Relaxed structures from a DFT study of an N dangling bond (backed by two Si) near the interface of Si3N4 on the polar faces of Al0.25Ga0.75N

They can include metastable forms and reference structures, such as a clean host or a free molecule. Learned potentials proposed many of the starting structures, and made any amorphous part.

A periodic cell (Al20Ga55H20N146Si50, net moment 1 μB), relaxed in HSE06:
291
Lattice="11.4786 0 0 -0.4415 11.4701 0 -0.3003 -0.2072 23.7841" pbc="T T T"
H 7.311 10.309 0.021
N 10.205 1.194 0.472
N 0.044 6.63 0.535
N 9.182 4.404 0.668
N 6.996 1.978 0.797
N 3.836 2.715 0.829
N 0.755 3.52 0.832
N 6.095 5.024 0.761
N 2.128 8.899 0.846
N 10.57 9.681 0.826
N 4.309 11.077 0.771
N 8.31 7.37 0.918
N 5.248 8.041 0.914
N 1.643 0.416 0.963
N 3.104 5.806 0.961
N 7.477 10.417 1.008
Ga 8.75 2.493 1.237
Ga 10.145 7.859 1.332
Al 9.258 10.966 1.32
Ga 6.544 0.271 1.42
Ga 3.368 0.894 1.437
Al 0.41 1.676 1.355
Ga 5.692 3.189 1.394
Ga 10.957 4.87 1.391
Ga 7.841 5.569 1.436
Ga 1.793 7.051 1.375
Al 0.844 10.189 1.424
Ga 2.582 4.094 1.455
Al 4.768 6.267 1.452
Ga 6.992 8.628 1.545
Ga 3.905 9.329 1.495
N 8.796 2.514 3.248
N 9.232 10.935 3.237
N 0.36 1.756 3.272
N 10.967 4.845 3.305
N 10.105 7.84 3.292
N 0.865 10.074 3.331
N 6.531 0.203 3.369
N 3.498 0.955 3.383
N 5.665 3.32 3.353
N 2.578 4.053 3.403
N 7.83 5.544 3.361
N 4.83 6.327 3.373
N 1.736 7.112 3.371
N 3.901 9.32 3.42
N 6.952 8.611 3.452
Ga 1.69 0.446 3.914
Ga 10.101 1.241 3.94
Ga 7.002 2.011 3.924
Ga 9.206 4.284 3.948
Al 3.044 5.828 3.918
Ga 10.55 9.646 3.932
Ga 3.907 2.755 3.987
Ga 0.806 3.52 3.963
Al 6.092 5.054 3.972
Ga -0.031 6.606 3.991
Ga 8.334 7.339 3.976
Al 5.219 8.077 4.014
Al 2.142 8.853 3.998
Ga 7.457 10.433 3.969
Ga 4.349 11.142 4.034
N 3.001 5.841 5.846
N 1.696 0.46 5.889
N 10.099 1.226 5.893
N 6.99 1.956 5.898
N 3.897 2.749 5.929
N 0.776 3.543 5.918
N 9.254 4.298 5.898
N 6.109 5.041 5.857
N -0.03 6.557 5.941
N 8.337 7.358 5.912
N 5.194 8.127 5.893
N 2.166 8.85 5.899
N 10.537 9.649 5.883
N 7.424 10.453 5.921
N 4.371 11.128 5.985
Al 6.55 0.212 6.53
Ga 8.763 2.497 6.511
Ga 5.671 3.257 6.531
Ga 2.571 4.05 6.52
Al 10.984 4.8 6.522
Ga 7.875 5.556 6.496
Ga 4.775 6.318 6.513
Al 1.724 7.092 6.49
Ga 10.114 7.872 6.533
Ga 6.978 8.642 6.504
Al 3.896 9.363 6.523
Ga 0.833 10.145 6.546
Ga 9.213 10.915 6.543
Ga 3.454 0.963 6.562
Ga 0.387 1.736 6.555
N 6.538 0.215 8.435
N 10.991 4.789 8.418
N 7.827 5.551 8.432
N 1.726 7.093 8.38
N 6.946 8.624 8.448
N 3.922 9.327 8.413
N 3.423 0.999 8.524
N 0.417 1.699 8.526
N 8.758 2.5 8.453
N 5.632 3.282 8.489
N 2.611 4.006 8.481
N 4.827 6.313 8.473
N 10.105 7.909 8.474
N 0.846 10.189 8.519
N 9.211 10.913 8.495
Ga 9.199 4.308 9.028
Al 6.106 5.031 9.05
Ga -0.039 6.601 9.025
Ga 8.313 7.357 9.015
Al 5.222 8.088 9.028
Ga 10.088 1.234 9.108
Ga 6.981 1.998 9.091
Al 3.897 2.757 9.101
Ga 0.843 3.514 9.129
Ga 3.021 5.813 9.089
Ga 2.153 8.855 9.108
Ga 7.427 10.407 9.085
Ga 4.311 11.132 9.063
Al 1.717 0.452 9.165
Ga 10.559 9.692 9.19
N 6.125 4.999 10.944
N -0.021 6.64 10.949
N 8.339 7.379 10.924
N 5.208 8.083 10.916
N 3.9 2.764 11.001
N 9.194 4.311 10.952
N 2.962 5.841 11.036
N 7.428 10.409 11.049
N 4.263 11.045 11.004
N 1.684 0.45 11.088
N 10.066 1.294 11.052
N 7.036 1.98 11.062
N 0.817 3.496 11.126
N 2.174 8.806 11.077
N 10.555 9.753 11.21
Ga 10.966 4.864 11.527
Ga 6.463 0.167 11.592
Al 0.352 1.708 11.645
Al 8.785 2.578 11.578
Ga 5.667 3.228 11.628
Ga 7.858 5.617 11.581
Ga 4.78 6.27 11.557
Ga 10.094 7.898 11.603
Ga 6.979 8.593 11.564
Al 3.923 9.263 11.6
Ga 3.473 0.965 11.703
Al 1.665 7.071 11.676
Ga 2.601 4.057 11.78
Ga 9.129 11.026 11.754
Ga 0.939 10.116 11.866
H 0.237 1.51 13.224
H 3.704 1.121 13.285
N 6.093 0.028 13.425
N 8.941 2.945 13.385
N 10.791 5.2 13.455
N 8.071 5.764 13.495
N 5.004 6.102 13.455
N 1.381 7.158 13.548
N 9.978 7.812 13.495
N 6.968 8.273 13.45
N 4.047 8.687 13.553
N 5.566 3.14 13.734
N 2.942 4.282 13.658
N 9.017 0.007 13.81
N 1.564 9.833 13.817
H 6.535 3.396 13.948
H -0.023 4.536 13.878
Si 9.149 4.565 13.93
H 4.254 9.619 13.944
Si 8.383 7.407 14.006
Si 5.477 7.613 14.041
Si -0.226 6.843 14.115
Si 4.542 4.653 14.216
H 0.446 2.652 14.309
Si 2.372 8.348 14.314
H 9.314 10.984 14.363
Si 5.607 1.357 14.455
Si 6.951 11.198 14.49
Si 8.84 1.728 14.571
N 0.55 3.393 15.011
Si 2.167 3.912 15.125
Si 0.89 10.605 15.114
N 7.26 1.393 15.152
N 1.523 0.805 15.384
N 10.666 10.659 15.532
N 9.201 4.32 15.598
N 3.361 2.751 15.707
N 8.447 7.85 15.713
N 4.653 0.482 15.767
N 10.099 1.844 15.771
N 5.675 7.659 15.752
N 6.576 10.183 15.786
N 4.69 4.843 15.949
N -0.399 6.8 15.868
Si 10.614 3.465 16.029
N 2.797 8.05 16.006
Si -0.1 0.813 16.141
Si 3.02 1.19 16.142
H 9.035 5.112 16.202
N 1.936 5.263 16.252
Si 7.021 8.593 16.288
Si 9.791 7.594 16.749
Si 4.361 7.937 16.746
Si 4.521 3.354 16.843
N 1.267 10.016 16.753
Si 5.256 10.874 16.772
H 6.403 2.068 16.927
Si 0.483 5.765 17.005
Si 3.427 5.404 17.056
Si -0.381 10.203 17.152
Si 2.498 9.164 17.448
N 4.228 9.584 17.375
N 11.065 4.228 17.468
N 5.676 2.371 17.579
H 6.811 6.06 17.705
N 2.585 1.364 17.787
N 10.259 8.933 17.785
N -0.147 0.318 17.864
N 6.822 0.13 18.024
N 9.402 6.446 17.953
N 4.042 6.712 17.953
N 7.066 8.778 18.003
N 3.483 4.015 18.062
H 2.021 0.63 18.185
N 0.605 6.772 18.435
H 8.74 2.16 18.581
Si 7.935 6 18.656
Si 7.345 10.374 18.722
Si 2.665 2.736 18.798
Si 10.069 3.905 18.909
Si 5.888 1.289 19.006
N 9.666 2.224 18.989
N 8.358 4.436 19.203
Si 10.575 6.544 19.227
N 2.12 8.851 19.2
Si 10.369 0.69 19.286
N 8.947 10.703 19.34
Si 10.076 9.35 19.487
Si 6.502 8.133 19.569
Si 4.269 6.285 19.671
N 4.976 -0.062 19.812
N 1.294 3.03 19.832
Si 1.603 7.275 19.791
N 10.938 5.004 19.929
N 3.816 2.298 19.974
N 5.423 4.914 20.026
N 2.558 5.867 20.13
N 7.516 6.88 20.101
N 4.896 7.927 20.123
N 6.394 2.49 20.22
N 9.915 7.818 20.179
N 6.634 9.761 20.168
N 2.137 0.322 20.344
Si 7.105 4.057 20.292
N -0.03 9.884 20.416
Si 1.711 10.077 20.438
Si 1.125 4.661 20.469
Si 4.893 3.374 20.609
Si 3.769 0.736 20.651
Si 4.779 9.745 20.653
Si 1.12 1.582 20.909
N 10.996 0.895 20.988
Si 8.7 7.389 21.326
N 0.7 7.377 21.411
H 0.136 8.224 21.382
N 3.135 9.893 21.525
Si 7.256 10.094 21.767
N 8.374 0.271 22.024
N 7.351 4.323 22.029
N 0.772 4.828 22.183
N 9.55 6.032 22.208
N 8.188 8.743 22.183
H 7.576 0.825 22.348
N 4.064 0.942 22.328
N 4.507 3.645 22.265
N 5.527 10.151 22.254
Si 9.824 1.227 22.37
N 1.665 2.29 22.393
N 10.117 3.017 22.371
H 5.468 6.138 22.392
Si -0.165 6.238 22.5
Si 8.964 4.398 22.679
Si 5.765 4.748 22.79
Si 4.05 10.83 22.806
Si 3.42 2.412 22.892
Si 0.369 3.343 22.892
H 1.895 8.682 23.61
H 10.233 9.468 23.588
H 7.954 7.329 23.693
H 4.979 7.886 23.679

A periodic cell (Al20Ga55H20N146Si50, charge -1), relaxed in HSE06:
291
Lattice="11.4786 0 0 -0.4415 11.4701 0 -0.3003 -0.2072 23.7841" pbc="T T T"
H 7.307 10.324 0.02
N 10.197 1.208 0.485
N 0.033 6.638 0.533
N 9.168 4.413 0.685
N 6.991 1.987 0.812
N 3.83 2.723 0.832
N 0.748 3.532 0.837
N 6.085 5.034 0.762
N 2.119 8.908 0.843
N 10.562 9.691 0.823
N 4.301 11.082 0.768
N 8.301 7.38 0.919
N 5.241 8.049 0.914
N 1.635 0.426 0.98
N 3.096 5.814 0.976
N 7.47 10.428 1.01
Ga 8.75 2.499 1.234
Ga 10.137 7.865 1.321
Al 9.251 10.98 1.313
Ga 6.532 0.277 1.411
Ga 3.366 0.901 1.43
Al 0.4 1.689 1.353
Ga 5.684 3.199 1.389
Ga 10.948 4.881 1.387
Ga 7.83 5.58 1.435
Al 4.763 6.275 1.449
Ga 1.779 7.058 1.364
Al 0.835 10.196 1.42
Ga 2.573 4.098 1.451
Ga 6.986 8.639 1.539
Ga 3.897 9.338 1.488
N 9.227 10.941 3.236
N 0.354 1.764 3.276
N 8.791 2.52 3.254
N 10.961 4.853 3.306
N 10.1 7.847 3.289
N 0.859 10.079 3.331
N 6.525 0.208 3.368
N 3.495 0.96 3.383
N 5.659 3.328 3.355
N 2.573 4.058 3.404
N 7.823 5.552 3.364
N 4.826 6.334 3.374
N 1.729 7.119 3.369
N 3.895 9.325 3.418
N 6.946 8.618 3.451
Ga 1.685 0.453 3.904
Ga 10.096 1.247 3.938
Ga 6.997 2.017 3.917
Ga 9.2 4.291 3.944
Al 3.039 5.834 3.908
Ga 10.544 9.651 3.927
Ga 3.902 2.76 3.984
Ga 0.8 3.527 3.96
Al 6.087 5.06 3.97
Ga -0.037 6.613 3.986
Ga 8.329 7.346 3.971
Al 5.214 8.084 4.01
Al 2.137 8.857 3.994
Ga 7.452 10.44 3.964
Ga 4.344 11.147 4.03
N 2.998 5.846 5.843
N 1.693 0.463 5.886
N 10.096 1.229 5.894
N 6.986 1.96 5.896
N 3.894 2.753 5.928
N 0.773 3.547 5.918
N 9.251 4.302 5.898
N 6.106 5.045 5.857
N -0.033 6.561 5.94
N 8.334 7.363 5.911
N 5.191 8.132 5.891
N 2.163 8.854 5.897
N 10.534 9.653 5.88
N 7.422 10.457 5.919
N 4.368 11.131 5.984
Al 6.547 0.215 6.528
Ga 8.76 2.5 6.508
Ga 5.668 3.259 6.528
Ga 2.568 4.054 6.517
Al 10.981 4.804 6.519
Ga 7.873 5.56 6.493
Ga 4.772 6.321 6.51
Al 1.721 7.095 6.486
Ga 10.112 7.876 6.531
Ga 6.975 8.646 6.501
Al 3.893 9.367 6.52
Ga 0.83 10.149 6.543
Ga 9.21 10.918 6.541
Ga 3.451 0.966 6.559
Ga 0.385 1.739 6.552
N 6.537 0.216 8.433
N 10.991 4.79 8.415
N 7.826 5.552 8.429
N 1.726 7.095 8.377
N 6.945 8.626 8.446
N 3.921 9.328 8.41
N 3.423 1 8.522
N 0.416 1.7 8.523
N 8.757 2.501 8.45
N 5.631 3.283 8.487
N 2.611 4.008 8.479
N 4.826 6.314 8.47
N 10.105 7.91 8.472
N 0.845 10.189 8.516
N 9.211 10.913 8.493
Ga 9.199 4.309 9.026
Al 6.106 5.032 9.049
Ga -0.039 6.602 9.024
Ga 8.313 7.358 9.014
Al 5.222 8.089 9.026
Ga 10.087 1.234 9.107
Ga 6.981 1.999 9.09
Al 3.897 2.758 9.101
Ga 0.843 3.515 9.129
Ga 3.021 5.814 9.089
Ga 2.153 8.857 9.109
Ga 7.427 10.408 9.086
Ga 4.311 11.133 9.063
Al 1.716 0.451 9.164
Ga 10.559 9.693 9.193
N 9.196 4.31 10.948
N 6.128 4.997 10.941
N -0.018 6.638 10.946
N 8.342 7.376 10.919
N 5.21 8.082 10.911
N 10.068 1.292 11.049
N 3.902 2.763 10.999
N 2.963 5.84 11.035
N 7.431 10.409 11.048
N 4.267 11.044 11.002
N 1.684 0.446 11.082
N 7.038 1.98 11.059
N 0.82 3.494 11.123
N 2.176 8.805 11.075
N 10.557 9.751 11.21
Ga 10.968 4.863 11.529
Ga 6.465 0.167 11.595
Al 0.354 1.704 11.644
Al 8.788 2.577 11.578
Ga 5.668 3.226 11.632
Ga 7.861 5.615 11.583
Ga 4.782 6.268 11.557
Ga 10.097 7.895 11.605
Ga 6.982 8.59 11.562
Al 3.926 9.261 11.603
Ga 3.47 0.962 11.704
Al 1.667 7.071 11.679
Ga 2.604 4.056 11.786
Ga 9.131 11.025 11.764
Ga 0.943 10.114 11.88
H 0.244 1.5 13.22
H 3.677 1.107 13.28
N 6.106 0.035 13.427
N 8.95 2.941 13.381
N 6.975 8.264 13.441
N 10.798 5.194 13.452
N 8.077 5.756 13.493
N 5.009 6.099 13.451
N 1.384 7.155 13.546
N 9.982 7.803 13.492
N 4.053 8.685 13.547
N 5.574 3.137 13.732
N 2.947 4.281 13.659
N 9.033 0 13.807
N 1.566 9.828 13.82
H 6.543 3.398 13.943
H -0.018 4.529 13.881
Si 9.158 4.559 13.933
H 4.258 9.614 13.947
Si 8.387 7.4 14.009
Si 5.484 7.61 14.039
Si -0.221 6.837 14.122
Si 4.547 4.651 14.219
H 0.463 2.64 14.32
Si 2.378 8.343 14.321
H 9.329 10.979 14.368
Si 5.628 1.358 14.471
Si 6.966 11.196 14.491
Si 8.859 1.725 14.572
N 0.558 3.395 15.007
Si 2.174 3.913 15.132
Si 0.893 10.594 15.128
N 7.28 1.392 15.153
N 1.529 0.797 15.387
N 10.674 10.644 15.544
N 9.212 4.31 15.598
N 3.369 2.748 15.704
N 5.687 7.656 15.743
N 8.45 7.84 15.708
N 4.67 0.488 15.768
N 10.116 1.837 15.765
N 6.596 10.181 15.782
N 4.696 4.838 15.945
N -0.397 6.788 15.866
Si 10.628 3.457 16.035
N 2.811 8.041 16
Si 3.024 1.188 16.145
Si -0.096 0.793 16.16
H 9.046 5.097 16.211
N 1.94 5.262 16.258
Si 7.031 8.588 16.293
Si 4.374 7.934 16.741
Si 4.528 3.35 16.847
Si 9.791 7.588 16.755
N 1.28 10.002 16.755
Si 5.278 10.874 16.777
H 6.423 2.076 16.942
Si 0.483 5.763 17.017
Si 3.436 5.403 17.06
Si -0.37 10.182 17.18
N 4.248 9.585 17.349
N 11.073 4.217 17.473
Si 2.519 9.162 17.462
N 5.687 2.373 17.585
H 6.816 6.027 17.688
N 2.589 1.37 17.785
N 10.247 8.914 17.778
N -0.137 0.309 17.866
N 9.398 6.421 17.94
N 4.068 6.705 17.946
N 6.834 0.127 18.03
N 7.062 8.77 18.003
N 3.49 4.013 18.06
H 2.032 0.634 18.193
N 0.591 6.772 18.442
H 8.787 2.119 18.521
Si 7.931 5.985 18.65
Si 7.368 10.367 18.732
Si 2.676 2.735 18.808
Si 10.074 3.88 18.921
Si 5.891 1.285 19.017
N 9.686 2.195 18.988
N 8.363 4.424 19.209
Si 10.557 6.532 19.237
N 2.205 8.841 19.179
Si 10.393 0.647 19.318
N 8.959 10.674 19.348
Si 10.145 9.317 19.523
Si 6.492 8.126 19.567
Si 4.263 6.29 19.673
N 4.98 -0.063 19.811
N 1.319 3.046 19.845
Si 1.595 7.308 19.786
N 10.937 4.99 19.933
N 3.843 2.288 19.962
N 5.418 4.909 20.034
N 2.552 5.883 20.119
N 7.476 6.849 20.094
N 4.89 7.926 20.128
N 6.405 2.487 20.233
N 9.862 7.775 20.178
N 6.629 9.753 20.167
N 2.143 0.349 20.344
Si 7.107 4.057 20.297
N 0.006 9.845 20.306
Si 1.642 10.086 20.394
Si 1.133 4.678 20.466
Si 4.9 3.368 20.614
Si 4.758 9.739 20.649
Si 3.766 0.725 20.654
Si 1.119 1.589 20.916
N 10.985 0.964 21.012
Si 8.669 7.37 21.316
H 0.153 8.253 21.321
N 0.683 7.377 21.403
N 3.12 9.914 21.51
Si 7.247 10.08 21.765
N 8.377 0.259 22.036
N 7.341 4.327 22.041
N 0.771 4.839 22.186
N 9.533 6.028 22.22
N 8.147 8.711 22.197
H 7.574 0.815 22.344
N 4.067 0.951 22.334
N 4.501 3.649 22.269
N 5.518 10.148 22.255
Si 9.825 1.243 22.355
N 1.662 2.301 22.406
N 10.101 3.039 22.4
H 5.456 6.148 22.396
Si -0.178 6.25 22.477
Si 8.954 4.406 22.69
Si 5.757 4.756 22.784
Si 4.034 10.828 22.791
Si 3.412 2.417 22.891
Si 0.362 3.357 22.89
H 1.883 8.695 23.606
H 10.234 9.478 23.584
H 7.945 7.352 23.694
H 4.974 7.898 23.679

A periodic cell (Al20Ga55H20N146Si50, charge +1), relaxed in HSE06:
291
Lattice="11.4786 0 0 -0.4415 11.4701 0 -0.3003 -0.2072 23.7841" pbc="T T T"
H 7.246 10.324 0.046
N 0.034 6.605 0.538
N 10.095 1.167 0.658
N 9.169 4.4 0.673
N 6.958 1.991 0.838
N 3.799 2.702 0.812
N 0.726 3.469 0.817
N 6.065 5.018 0.761
N 4.28 11.07 0.77
N 3.075 5.79 0.947
N 8.285 7.367 0.916
N 5.213 8.031 0.917
N 2.094 8.893 0.855
N 10.524 9.675 0.862
N 1.592 0.405 0.965
N 7.43 10.412 1.032
Ga 10.123 7.838 1.346
Ga 6.504 0.276 1.448
Ga 3.327 0.88 1.438
Al 0.388 1.663 1.424
Ga 8.642 2.554 1.393
Ga 5.64 3.193 1.414
Ga 10.956 4.851 1.395
Ga 7.81 5.577 1.442
Ga 1.776 7.043 1.39
Al 0.808 10.176 1.443
Al 9.196 10.905 1.433
Ga 2.555 4.082 1.454
Al 4.733 6.26 1.458
Ga 3.873 9.322 1.504
Ga 6.952 8.613 1.557
N 0.329 1.743 3.31
N 8.758 2.519 3.327
N 10.946 4.83 3.305
N 10.082 7.825 3.301
N 0.836 10.065 3.345
N 9.194 10.915 3.305
N 6.5 0.2 3.389
N 3.465 0.946 3.381
N 5.628 3.316 3.365
N 2.547 4.043 3.397
N 7.804 5.537 3.362
N 4.8 6.318 3.373
N 1.714 7.101 3.376
N 3.874 9.314 3.425
N 6.922 8.6 3.46
Ga 1.667 0.431 3.946
Al 3.019 5.816 3.932
Ga 10.073 1.228 3.988
Ga 6.95 2.005 3.971
Ga 3.871 2.746 4.001
Ga 0.783 3.513 3.988
Ga 9.186 4.3 3.985
Al 6.064 5.05 3.983
Ga -0.051 6.593 4.001
Ga 8.308 7.333 3.989
Al 5.189 8.067 4.024
Al 2.118 8.843 4.01
Ga 10.531 9.623 3.967
Ga 7.411 10.418 4.008
Ga 4.315 11.135 4.048
N 1.675 0.451 5.906
N 10.075 1.22 5.923
N 6.962 1.952 5.924
N 3.872 2.742 5.935
N 0.755 3.536 5.932
N 9.235 4.299 5.92
N 6.089 5.036 5.863
N 2.98 5.831 5.851
N -0.05 6.548 5.945
N 8.316 7.353 5.918
N 5.172 8.12 5.898
N 2.145 8.842 5.905
N 10.518 9.639 5.904
N 7.396 10.445 5.944
N 4.345 11.122 5.992
Ga 8.74 2.495 6.532
Ga 5.643 3.256 6.548
Ga 2.55 4.044 6.536
Al 10.967 4.796 6.541
Ga 7.851 5.555 6.513
Ga 4.754 6.312 6.524
Al 1.704 7.083 6.498
Ga 10.094 7.86 6.549
Ga 6.954 8.631 6.52
Al 3.876 9.355 6.532
Al 6.522 0.204 6.552
Ga 3.433 0.957 6.579
Ga 0.368 1.73 6.577
Ga 0.816 10.136 6.567
Ga 9.19 10.904 6.563
N 6.518 0.209 8.447
N 10.978 4.785 8.429
N 7.811 5.55 8.441
N 1.711 7.086 8.382
N 3.91 9.322 8.417
N 3.407 0.995 8.534
N 0.403 1.695 8.539
N 8.74 2.499 8.465
N 5.613 3.28 8.497
N 2.596 4.001 8.489
N 4.812 6.309 8.478
N 10.091 7.901 8.483
N 6.932 8.617 8.456
N 0.833 10.184 8.532
N 9.196 10.907 8.506
Ga 9.184 4.309 9.036
Ga -0.052 6.597 9.035
Ga 8.299 7.353 9.029
Al 5.21 8.083 9.036
Ga 10.071 1.23 9.116
Ga 6.962 1.994 9.097
Al 3.882 2.753 9.111
Ga 0.829 3.511 9.141
Al 6.092 5.029 9.059
Ga 3.008 5.809 9.095
Ga 2.143 8.846 9.111
Ga 7.41 10.4 9.091
Ga 4.292 11.125 9.073
Al 1.703 0.449 9.179
Ga 10.545 9.686 9.198
N 6.119 4.997 10.947
N 8.333 7.378 10.934
N 5.205 8.082 10.92
N 3.89 2.761 11.007
N 9.184 4.317 10.954
N 2.957 5.838 11.037
N -0.028 6.638 10.955
N 7.419 10.405 11.047
N 4.249 11.041 11.009
N 1.675 0.452 11.102
N 10.054 1.295 11.054
N 7.023 1.976 11.06
N 0.809 3.496 11.133
N 2.172 8.793 11.069
N 10.547 9.751 11.211
Ga 10.956 4.863 11.529
Ga 6.454 0.162 11.585
Al 0.337 1.71 11.649
Al 8.769 2.582 11.567
Ga 5.658 3.227 11.627
Ga 7.849 5.618 11.589
Ga 4.774 6.271 11.555
Ga 10.089 7.897 11.608
Ga 6.975 8.593 11.571
Al 3.917 9.258 11.604
Ga 3.468 0.964 11.71
Al 1.661 7.064 11.674
Ga 2.595 4.056 11.78
Ga 0.94 10.106 11.847
Ga 9.118 11.025 11.751
H 0.196 1.537 13.229
H 3.734 1.137 13.291
N 6.085 0.013 13.415
N 8.908 2.962 13.368
N 5.016 6.104 13.447
N 10.789 5.197 13.458
N 8.071 5.773 13.503
N 1.388 7.143 13.55
N 9.988 7.811 13.502
N 6.98 8.281 13.462
N 4.065 8.671 13.554
N 5.571 3.143 13.724
N 2.948 4.291 13.653
N 9.005 0.005 13.782
N 1.626 9.816 13.764
H 6.544 3.396 13.929
H -0.02 4.538 13.874
Si 9.142 4.568 13.929
H 4.262 9.609 13.938
Si 8.394 7.411 14.012
Si 5.491 7.609 14.042
Si -0.219 6.838 14.114
Si 4.553 4.658 14.203
H 0.455 2.691 14.281
Si 2.393 8.328 14.3
H 9.317 10.986 14.318
Si 5.607 1.355 14.429
Si 8.823 1.73 14.532
Si 6.947 11.19 14.473
N 0.569 3.394 15.021
Si 0.951 10.608 15.036
N 7.255 1.388 15.129
Si 2.185 3.922 15.121
N 1.577 0.813 15.28
N 10.716 10.653 15.389
N 9.206 4.327 15.6
N 4.662 0.488 15.747
N 10.105 1.854 15.691
N 3.392 2.773 15.698
N 8.462 7.852 15.726
N 5.679 7.658 15.757
N 6.574 10.179 15.775
N 4.711 4.869 15.934
N -0.383 6.801 15.872
Si -0.067 0.827 15.96
Si 10.616 3.464 16.016
N 2.803 8.047 16.006
Si 3.043 1.202 16.091
H 9.049 5.131 16.188
N 1.954 5.264 16.257
Si 7.025 8.594 16.28
Si 9.82 7.618 16.749
Si 4.366 7.951 16.749
N 1.287 10.044 16.693
Si 4.566 3.377 16.817
Si 5.252 10.881 16.751
H 6.467 2.107 16.904
Si 3.451 5.416 17.045
Si 0.504 5.77 17.004
Si -0.373 10.232 17.03
Si 2.484 9.18 17.424
N 4.217 9.596 17.381
N 11.08 4.221 17.463
N 5.735 2.41 17.552
N -0.135 0.368 17.657
N 2.599 1.371 17.733
H 6.867 6.062 17.726
N 10.31 8.98 17.759
N 6.81 0.139 17.986
N 9.456 6.493 17.985
N 4.05 6.724 17.96
N 7.061 8.784 17.996
H 2.052 0.628 18.132
N 3.534 4.032 18.055
N 0.658 6.791 18.427
Si 7.996 6.02 18.67
Si 7.339 10.393 18.683
Si 2.744 2.724 18.754
Si 10.125 3.939 18.91
Si 5.912 1.324 18.97
Si 10.441 0.679 19.063
N 9.799 2.255 19.14
N 8.423 4.462 19.237
Si 10.636 6.605 19.241
N 2.047 8.896 19.212
N 8.939 10.765 19.205
H 8.83 2.204 19.436
Si 10.107 9.462 19.454
Si 6.547 8.147 19.563
Si 4.301 6.291 19.663
N 5.11 -0.083 19.848
N 1.399 3.023 19.826
Si 1.637 7.286 19.8
N 3.988 2.266 19.857
N 11.006 5.041 19.92
N 5.475 4.923 20.022
N 7.584 6.913 20.108
N 4.939 7.929 20.121
N 6.501 2.495 20.225
N 2.595 5.877 20.153
N 10.01 7.932 20.2
N 6.702 9.766 20.179
N 2.355 0.352 20.261
Si 7.141 4.104 20.292
Si 1.729 10.15 20.419
N -0.114 10.399 20.355
N -0.108 0.38 20.542
Si 1.178 4.655 20.468
Si 3.93 0.749 20.644
Si 4.961 3.377 20.595
Si 4.807 9.725 20.658
Si 1.25 1.512 20.782
Si 8.764 7.436 21.318
N 0.733 7.365 21.435
H 0.131 8.184 21.407
H 7.715 0.898 21.501
N 3.144 9.876 21.531
Si 7.247 10.05 21.805
N 8.36 0.286 22.023
N 7.338 4.348 22.042
N 4.492 3.633 22.232
N 0.757 4.753 22.181
N 9.576 6.021 22.187
N 8.231 8.752 22.225
N 4.137 0.945 22.328
N 1.65 2.193 22.342
N 5.533 10.098 22.275
N 10.074 2.896 22.395
H 5.429 6.136 22.389
Si -0.14 6.199 22.509
Si 8.934 4.42 22.692
Si 9.495 1.295 22.787
Si 5.734 4.751 22.793
Si 4.05 10.805 22.808
Si 3.421 2.383 22.879
Si 0.375 3.25 22.875
H 1.863 8.675 23.619
H 10.152 9.472 23.625
H 7.93 7.335 23.693
H 4.943 7.881 23.683
